Relaxed crystal structures

Ac2MgO4 (Cmce), relaxed in r2SCAN:
{"group": "Cmce", "cell": {"a": 5.593, "b": 13.141, "c": 5.597}, "sites": [["Ac", "8f", 0, 0.3636, 0.0022], ["Mg", "4a", 0, 0, 0], ["O", "8e", 0.25, 0.0021, 0.25], ["O", "8f", 0, 0.1735, -0.0101]]}

BaLa2O4 (Fd-3m), relaxed in PBE:
{"group": "Fd-3m", "origin": 2, "cell": {"a": 10.525}, "sites": [["Ba", "8a", 0.125, 0.125, 0.125], ["La", "16d", 0.5, 0.5, 0.5], ["O", "32e", 0.2679, 0.2679, 0.2679]]}
